Relaxed crystal structures

BaO (Fm-3m), relaxed in r2SCAN0:
{"group": "Fm-3m", "cell": {"a": 5.52}, "sites": [["Ba", "4a", 0, 0, 0], ["O", "4b", 0.5, 0.5, 0.5]]}

Ba26MgO27 (Fm-3m), relaxed in r2SCAN0:
{"group": "Fm-3m", "cell": {"a": 16.446}, "sites": [["Mg", "4a", 0, 0, 0], ["Ba", "48h", 0, 0.1631, 0.1631], ["Ba", "24e", 0.3333, 0, 0], ["Ba", "32f", 0.3332, 0.3332, 0.3332], ["O", "24e", 0.1488, 0, 0], ["O", "32f", 0.1662, 0.1662, 0.1662], ["O", "48i", 0.5, 0.1648, 0.1648], ["O", "4b", 0.5, 0.5, 0.5]]}

Ba26MgO27 (R3m), relaxed in r2SCAN0:
{"group": "R3m", "cell": {"a": 11.654, "c": 28.716}, "sites": [["Mg", "3a", 0, 0, 0.0295], ["Ba", "3a", 0, 0, 0.3333], ["Ba", "3a", 0, 0, 0.6667], ["Ba", "9b", 0.112, -0.112, 0.2238], ["Ba", "9b", 0.1098, -0.1098, 0.5543], ["Ba", "9b", 0.1082, -0.1082, 0.8926], ["Ba", "9b", -0.1127, 0.1127, 0.1144], ["Ba", "9b", -0.1109, 0.1109, 0.4434], ["Ba", "9b", -0.1109, 0.1109, 0.7782], ["Ba", "18c", 0.3288, 0.0035, -0.0002], ["O", "3a", 0, 0, 0.168], ["O", "3a", 0, 0, 0.4916], ["O", "3a", 0, 0, 0.8341], ["O", "9b", 0.093, -0.093, 0.0501], ["O", "9b", 0.1116, -0.1116, 0.3886], ["O", "9b", 0.1117, -0.1117, 0.7231], ["O", "9b", -0.1203, 0.1203, 0.9392], ["O", "9b", -0.1107, 0.1107, 0.6118], ["O", "9b", -0.1123, 0.1123, 0.2787], ["O", "18c", 0.333, 0.0038, 0.4988]]}

Ba26YO26N (I4mm), relaxed in r2SCAN0:
{"group": "I4mm", "cell": {"a": 11.659, "c": 16.511}, "sites": [["Y", "2a", 0, 0, 0.0086], ["N", "2a", 0, 0, 0.1438], ["Ba", "8d", 0.329, 0, 0.0007], ["Ba", "8c", 0.1643, 0.1643, 0.1656], ["Ba", "8c", 0.164, 0.164, 0.835], ["Ba", "8c", 0.3346, 0.3346, 0.0001], ["Ba", "2a", 0, 0, 0.3323], ["Ba", "2a", 0, 0, 0.6679], ["Ba", "8d", 0.3338, 0, 0.3331], ["Ba", "8d", 0.3332, 0, 0.667], ["O", "2a", 0, 0, 0.8386], ["O", "8c", 0.1458, 0.1458, -0.0024], ["O", "8d", 0.3353, 0, 0.1659], ["O", "8d", 0.3329, 0, 0.8343], ["O", "8d", 0.3306, 0, 0.4995], ["O", "8c", 0.1659, 0.1659, 0.3358], ["O", "8c", 0.1643, 0.1643, 0.6633], ["O", "2a", 0, 0, 0.4985]]}

Ba26YO26N (P-3m1), relaxed in r2SCAN0:
{"group": "P-3m1", "cell": {"a": 11.657, "c": 9.542}, "sites": [["Y", "1a", 0, 0, 0], ["N", "1b", 0, 0, 0.5], ["Ba", "6g", 0.329, 0, 0], ["Ba", "2d", "1/3", "2/3", 0.0041], ["Ba", "6i", 0.2224, -0.2224, 0.3386], ["Ba", "6i", 0.5554, -0.5554, 0.33], ["Ba", "6i", 0.8916, -0.8916, 0.3307], ["O", "6h", 0.3353, 0, 0.5], ["O", "2d", "1/3", "2/3", 0.487], ["O", "6i", 0.0967, -0.0967, 0.1402], ["O", "6i", 0.445, -0.445, 0.1739], ["O", "6i", 0.7755, -0.7755, 0.1612]]}

Ba26YO26N (P-3m1), relaxed in r2SCAN:
{"group": "P-3m1", "cell": {"a": 11.707, "c": 9.585}, "sites": [["Y", "1a", 0, 0, 0], ["N", "1b", 0, 0, 0.5], ["Ba", "6g", 0.3289, 0, 0], ["Ba", "2d", "1/3", "2/3", 0.004], ["Ba", "6i", 0.2224, -0.2224, 0.3386], ["Ba", "6i", 0.5554, -0.5554, 0.3299], ["Ba", "6i", 0.8916, -0.8916, 0.3307], ["O", "6h", 0.3351, 0, 0.5], ["O", "2d", "1/3", "2/3", 0.4863], ["O", "6i", 0.0966, -0.0966, 0.1401], ["O", "6i", 0.4451, -0.4451, 0.1742], ["O", "6i", 0.7754, -0.7754, 0.161]]}

Ba26YPO26 (Fm-3m), relaxed in r2SCAN0:
{"group": "Fm-3m", "cell": {"a": 16.567}, "sites": [["Y", "4a", 0, 0, 0], ["Ba", "48h", 0, 0.1654, 0.1654], ["Ba", "24e", 0.3218, 0, 0], ["Ba", "32f", 0.3339, 0.3339, 0.3339], ["O", "24e", 0.1431, 0, 0], ["O", "32f", 0.166, 0.166, 0.166], ["O", "48i", 0.5, 0.1691, 0.1691], ["P", "4b", 0.5, 0.5, 0.5]]}

Ba26YO26N (Fm-3m), relaxed in r2SCAN0:
{"group": "Fm-3m", "cell": {"a": 16.493}, "sites": [["Y", "4a", 0, 0, 0], ["Ba", "48h", 0, 0.1648, 0.1648], ["Ba", "24e", 0.3358, 0, 0], ["Ba", "32f", 0.3334, 0.3334, 0.3334], ["O", "24e", 0.143, 0, 0], ["O", "32f", 0.1663, 0.1663, 0.1663], ["O", "48i", 0.5, 0.1671, 0.1671], ["N", "4b", 0.5, 0.5, 0.5]]}

Ba26LuO26N (Fm-3m), relaxed in r2SCAN0:
{"group": "Fm-3m", "cell": {"a": 16.478}, "sites": [["Lu", "4a", 0, 0, 0], ["Ba", "48h", 0, 0.1644, 0.1644], ["Ba", "24e", 0.3359, 0, 0], ["Ba", "32f", 0.3334, 0.3334, 0.3334], ["O", "24e", 0.141, 0, 0], ["O", "32f", 0.1662, 0.1662, 0.1662], ["O", "48i", 0.5, 0.1669, 0.1669], ["N", "4b", 0.5, 0.5, 0.5]]}

Ba26TmO26N (Fm-3m), relaxed in r2SCAN0:
{"group": "Fm-3m", "cell": {"a": 16.478}, "sites": [["Tm", "4a", 0, 0, 0], ["Ba", "48h", 0, 0.1644, 0.1644], ["Ba", "24e", 0.3359, 0, 0], ["Ba", "32f", 0.3333, 0.3333, 0.3333], ["O", "24e", 0.1408, 0, 0], ["O", "32f", 0.1662, 0.1662, 0.1662], ["O", "48i", 0.5, 0.1669, 0.1669], ["N", "4b", 0.5, 0.5, 0.5]]}

Ba26TmO26N (Fm-3m), relaxed in PBEsol:
{"group": "Fm-3m", "cell": {"a": 16.391}, "sites": [["Tm", "4a", 0, 0, 0], ["Ba", "48h", 0, 0.1643, 0.1643], ["Ba", "24e", 0.3358, 0, 0], ["Ba", "32f", 0.3334, 0.3334, 0.3334], ["O", "24e", 0.1411, 0, 0], ["O", "32f", 0.1661, 0.1661, 0.1661], ["O", "48i", 0.5, 0.1667, 0.1667], ["N", "4b", 0.5, 0.5, 0.5]]}

Ba26HfCO26 (Fm-3m), relaxed in r2SCAN0:
{"group": "Fm-3m", "cell": {"a": 16.48}, "sites": [["Hf", "4a", 0, 0, 0], ["Ba", "48h", 0, 0.1645, 0.1645], ["Ba", "24e", 0.3349, 0, 0], ["Ba", "32f", 0.3337, 0.3337, 0.3337], ["O", "24e", 0.1304, 0, 0], ["O", "32f", 0.1658, 0.1658, 0.1658], ["O", "48i", 0.5, 0.1692, 0.1692], ["C", "4b", 0.5, 0.5, 0.5]]}

Ba26TmO26N (I4mm), relaxed in r2SCAN0:
{"group": "I4mm", "cell": {"a": 11.644, "c": 16.546}, "sites": [["Tm", "2a", 0, 0, 0.0145], ["N", "2a", 0, 0, 0.1453], ["Ba", "8d", 0.3274, 0, 0.0015], ["Ba", "8c", 0.1649, 0.1649, 0.1668], ["Ba", "8c", 0.1627, 0.1627, 0.8355], ["Ba", "8c", 0.3348, 0.3348, -0.0004], ["Ba", "2a", 0, 0, 0.3315], ["Ba", "2a", 0, 0, 0.6661], ["Ba", "8d", 0.3344, 0, 0.3335], ["Ba", "8d", 0.3329, 0, 0.667], ["O", "2a", 0, 0, 0.8267], ["O", "8c", 0.1418, 0.1418, -0.0017], ["O", "8d", 0.3354, 0, 0.1662], ["O", "8d", 0.3325, 0, 0.8348], ["O", "8d", 0.3303, 0, 0.4996], ["O", "8c", 0.1664, 0.1664, 0.3358], ["O", "8c", 0.1654, 0.1654, 0.6623], ["O", "2a", 0, 0, 0.496]]}

Ba26TmO26N (Imm2), relaxed in r2SCAN0:
{"group": "Imm2", "cell": {"a": 11.655, "b": 16.476, "c": 11.656}, "sites": [["Tm", "2a", 0, 0, -0.0005], ["N", "2b", 0, 0.5, 0.3231], ["Ba", "2a", 0, 0, 0.3281], ["Ba", "2a", 0, 0, 0.6698], ["Ba", "4c", 0.3312, 0, 0.0009], ["Ba", "8e", 0.1641, 0.1643, 0.1647], ["Ba", "8e", 0.1655, 0.164, 0.836], ["Ba", "4c", 0.3342, 0, 0.3354], ["Ba", "4c", 0.3348, 0, 0.6696], ["Ba", "4d", 0, 0.3355, 0.0021], ["Ba", "4d", 0, 0.3344, 0.3345], ["Ba", "4d", 0, 0.3325, 0.6668], ["Ba", "8e", 0.3342, 0.3334, -0.0004], ["O", "4c", 0.1398, 0, 0.1389], ["O", "4c", 0.1412, 0, 0.856], ["O", "4d", 0, 0.1423, -0.0016], ["O", "4d", 0, 0.1642, 0.3308], ["O", "4d", 0, 0.1657, 0.6691], ["O", "8e", 0.3306, 0.1673, 0.0018], ["O", "2b", 0, 0.5, 0.6721], ["O", "4c", 0.1667, 0, 0.494], ["O", "8e", 0.1669, 0.3322, 0.1622], ["O", "8e", 0.1642, 0.3348, 0.8351], ["O", "2b", 0, 0.5, -0.0056]]}
